Relaxed crystal structures

TiWBi (P4/nmm), relaxed in r2SCAN:
{"group": "P4/nmm", "origin": 2, "cell": {"a": 3.3, "c": 11.68}, "sites": [["W", "2c", 0.25, 0.25, 0.0645], ["Ti", "2c", 0.25, 0.25, 0.8117], ["Bi", "2c", 0.25, 0.25, 0.3507]]}

TiWPb (P4/nmm), relaxed in r2SCAN:
{"group": "P4/nmm", "origin": 2, "cell": {"a": 3.207, "c": 12.177}, "sites": [["W", "2c", 0.25, 0.25, 0.0623], ["Ti", "2c", 0.25, 0.25, 0.8109], ["Pb", "2c", 0.25, 0.25, 0.3658]]}

Ta3W2In (P4/nmm), relaxed in r2SCAN:
{"group": "P4/nmm", "origin": 2, "cell": {"a": 3.256, "c": 20.62}, "sites": [["Ta", "2c", 0.25, 0.25, 0.0421], ["W", "2c", 0.25, 0.25, 0.8827], ["Ta", "2c", 0.25, 0.25, 0.1957], ["W", "2c", 0.25, 0.25, 0.7255], ["Ta", "2c", 0.25, 0.25, 0.3465], ["In", "2c", 0.25, 0.25, 0.5627]]}

Ta3W2In (Cmcm), relaxed in r2SCAN:
{"group": "Cmcm", "cell": {"a": 3.267, "b": 41.347, "c": 3.251}, "sites": [["In", "4c", 0, 0.0319, 0.25], ["Ta", "4c", 0, 0.4222, 0.25], ["W", "4c", 0, 0.1133, 0.25], ["Ta", "4c", 0, 0.3474, 0.25], ["W", "4c", 0, 0.1916, 0.25], ["Ta", "4c", 0, 0.2709, 0.25]]}

Nb3W2Tl (Cmcm), relaxed in r2SCAN:
{"group": "Cmcm", "cell": {"a": 3.243, "b": 42.823, "c": 3.236}, "sites": [["Tl", "4c", 0, 0.0329, 0.25], ["Nb", "4c", 0, 0.4182, 0.25], ["W", "4c", 0, 0.1172, 0.25], ["Nb", "4c", 0, 0.3449, 0.25], ["W", "4c", 0, 0.1931, 0.25], ["Nb", "4c", 0, 0.2701, 0.25]]}

Ta3W2In (P4/nmm), relaxed in r2SCAN:
{"group": "P4/nmm", "origin": 2, "cell": {"a": 3.244, "c": 42.143}, "sites": [["Ta", "2c", 0.25, 0.25, 0.0207], ["W", "2c", 0.25, 0.25, 0.9423], ["Ta", "2c", 0.25, 0.25, 0.0961], ["W", "2c", 0.25, 0.25, 0.8655], ["Ta", "2c", 0.25, 0.25, 0.1715], ["Ta", "2c", 0.25, 0.25, 0.7871], ["W", "2c", 0.25, 0.25, 0.2498], ["Ta", "2c", 0.25, 0.25, 0.7117], ["W", "2c", 0.25, 0.25, 0.327], ["Ta", "2c", 0.25, 0.25, 0.6379], ["In", "2c", 0.25, 0.25, 0.4085], ["In", "2c", 0.25, 0.25, 0.531]]}

Ta9W6TlIn2 (Pmmn), relaxed in r2SCAN:
{"group": "Pmmn", "origin": 2, "cell": {"a": 3.242, "b": 3.241, "c": 64.367}, "sites": [["Ta", "2a", 0.25, 0.25, 0.0136], ["W", "2a", 0.25, 0.25, 0.9622], ["Ta", "2a", 0.25, 0.25, 0.063], ["W", "2a", 0.25, 0.25, 0.9118], ["Ta", "2a", 0.25, 0.25, 0.1125], ["Ta", "2a", 0.25, 0.25, 0.8603], ["W", "2a", 0.25, 0.25, 0.1639], ["Ta", "2a", 0.25, 0.25, 0.8109], ["W", "2a", 0.25, 0.25, 0.2143], ["Ta", "2a", 0.25, 0.25, 0.7615], ["Ta", "2a", 0.25, 0.25, 0.2656], ["W", "2a", 0.25, 0.25, 0.7102], ["Ta", "2a", 0.25, 0.25, 0.3151], ["W", "2a", 0.25, 0.25, 0.6596], ["Ta", "2a", 0.25, 0.25, 0.3635], ["In", "2a", 0.25, 0.25, 0.6059], ["In", "2b", 0.25, 0.75, 0.436], ["Tl", "2b", 0.25, 0.75, 0.5234]]}

Ta9W6TlIn2 (Cmcm), relaxed in r2SCAN:
{"group": "Cmcm", "cell": {"a": 3.24, "b": 129.017, "c": 3.243}, "sites": [["Tl", "4c", 0, 0.0123, 0.25], ["In", "4c", 0, 0.4675, 0.25], ["In", "4c", 0, 0.5534, 0.25], ["Ta", "4c", 0, 0.9314, 0.25], ["W", "4c", 0, 0.5802, 0.25], ["Ta", "4c", 0, 0.9072, 0.25], ["W", "4c", 0, 0.6054, 0.25], ["Ta", "4c", 0, 0.8825, 0.25], ["Ta", "4c", 0, 0.631, 0.25], ["W", "4c", 0, 0.8569, 0.25], ["Ta", "4c", 0, 0.6557, 0.25], ["W", "4c", 0, 0.8318, 0.25], ["Ta", "4c", 0, 0.6803, 0.25], ["Ta", "4c", 0, 0.8061, 0.25], ["W", "4c", 0, 0.706, 0.25], ["Ta", "4c", 0, 0.7815, 0.25], ["W", "4c", 0, 0.7311, 0.25], ["Ta", "4c", 0, 0.7568, 0.25]]}

Ta18W12TlIn5 (Pmm2), relaxed in r2SCAN:
{"group": "Pmm2", "cell": {"a": 3.243, "b": 3.241, "c": 64.041}, "sites": [["Ta", "1a", 0, 0, 0.0137], ["W", "1d", 0.5, 0.5, 0.0381], ["Ta", "1a", 0, 0, 0.0634], ["W", "1d", 0.5, 0.5, 0.0887], ["Ta", "1a", 0, 0, 0.1131], ["Ta", "1d", 0.5, 0.5, 0.1404], ["W", "1a", 0, 0, 0.1648], ["Ta", "1d", 0.5, 0.5, 0.1901], ["W", "1a", 0, 0, 0.2154], ["Ta", "1d", 0.5, 0.5, 0.2398], ["Ta", "1a", 0, 0, 0.267], ["W", "1d", 0.5, 0.5, 0.2914], ["Ta", "1a", 0, 0, 0.3168], ["W", "1d", 0.5, 0.5, 0.3422], ["Ta", "1a", 0, 0, 0.3654], ["In", "1d", 0.5, 0.5, 0.3958], ["In", "1b", 0, 0.5, 0.438], ["Tl", "1c", 0.5, 0, 0.4796], ["In", "1b", 0, 0.5, 0.5232], ["In", "1c", 0.5, 0, 0.5614], ["In", "1a", 0, 0, 0.604], ["Ta", "1d", 0.5, 0.5, 0.6346], ["W", "1a", 0, 0, 0.6579], ["Ta", "1d", 0.5, 0.5, 0.6833], ["W", "1a", 0, 0, 0.7087], ["Ta", "1d", 0.5, 0.5, 0.733], ["Ta", "1a", 0, 0, 0.7603], ["W", "1d", 0.5, 0.5, 0.7847], ["Ta", "1a", 0, 0, 0.81], ["W", "1d", 0.5, 0.5, 0.8353], ["Ta", "1a", 0, 0, 0.8597], ["Ta", "1d", 0.5, 0.5, 0.887], ["W", "1a", 0, 0, 0.9113], ["Ta", "1d", 0.5, 0.5, 0.9367], ["W", "1a", 0, 0, 0.962], ["Ta", "1d", 0.5, 0.5, 0.9864]]}

Ta18W12TlIn5 (Pmmn), relaxed in r2SCAN:
{"group": "Pmmn", "origin": 2, "cell": {"a": 3.242, "b": 3.241, "c": 128.09}, "sites": [["Ta", "2a", 0.25, 0.25, 0.0068], ["W", "2a", 0.25, 0.25, 0.981], ["Ta", "2a", 0.25, 0.25, 0.0317], ["W", "2a", 0.25, 0.25, 0.9557], ["Ta", "2a", 0.25, 0.25, 0.0565], ["Ta", "2a", 0.25, 0.25, 0.9298], ["W", "2a", 0.25, 0.25, 0.0824], ["Ta", "2a", 0.25, 0.25, 0.905], ["W", "2a", 0.25, 0.25, 0.1077], ["Ta", "2a", 0.25, 0.25, 0.8801], ["Ta", "2a", 0.25, 0.25, 0.1335], ["W", "2a", 0.25, 0.25, 0.8543], ["Ta", "2a", 0.25, 0.25, 0.1584], ["W", "2a", 0.25, 0.25, 0.829], ["Ta", "2a", 0.25, 0.25, 0.1832], ["Ta", "2a", 0.25, 0.25, 0.8031], ["W", "2a", 0.25, 0.25, 0.209], ["Ta", "2a", 0.25, 0.25, 0.7783], ["W", "2a", 0.25, 0.25, 0.2344], ["Ta", "2a", 0.25, 0.25, 0.7535], ["Ta", "2a", 0.25, 0.25, 0.2602], ["W", "2a", 0.25, 0.25, 0.7276], ["Ta", "2a", 0.25, 0.25, 0.285], ["W", "2a", 0.25, 0.25, 0.7023], ["Ta", "2a", 0.25, 0.25, 0.3099], ["Ta", "2a", 0.25, 0.25, 0.6765], ["W", "2a", 0.25, 0.25, 0.3357], ["Ta", "2a", 0.25, 0.25, 0.6516], ["W", "2a", 0.25, 0.25, 0.3611], ["Ta", "2a", 0.25, 0.25, 0.6273], ["In", "2a", 0.25, 0.25, 0.388], ["In", "2b", 0.25, 0.75, 0.591], ["Tl", "2b", 0.25, 0.75, 0.4298], ["In", "2b", 0.25, 0.75, 0.5486], ["In", "2b", 0.25, 0.75, 0.4708], ["In", "2b", 0.25, 0.75, 0.5097]]}
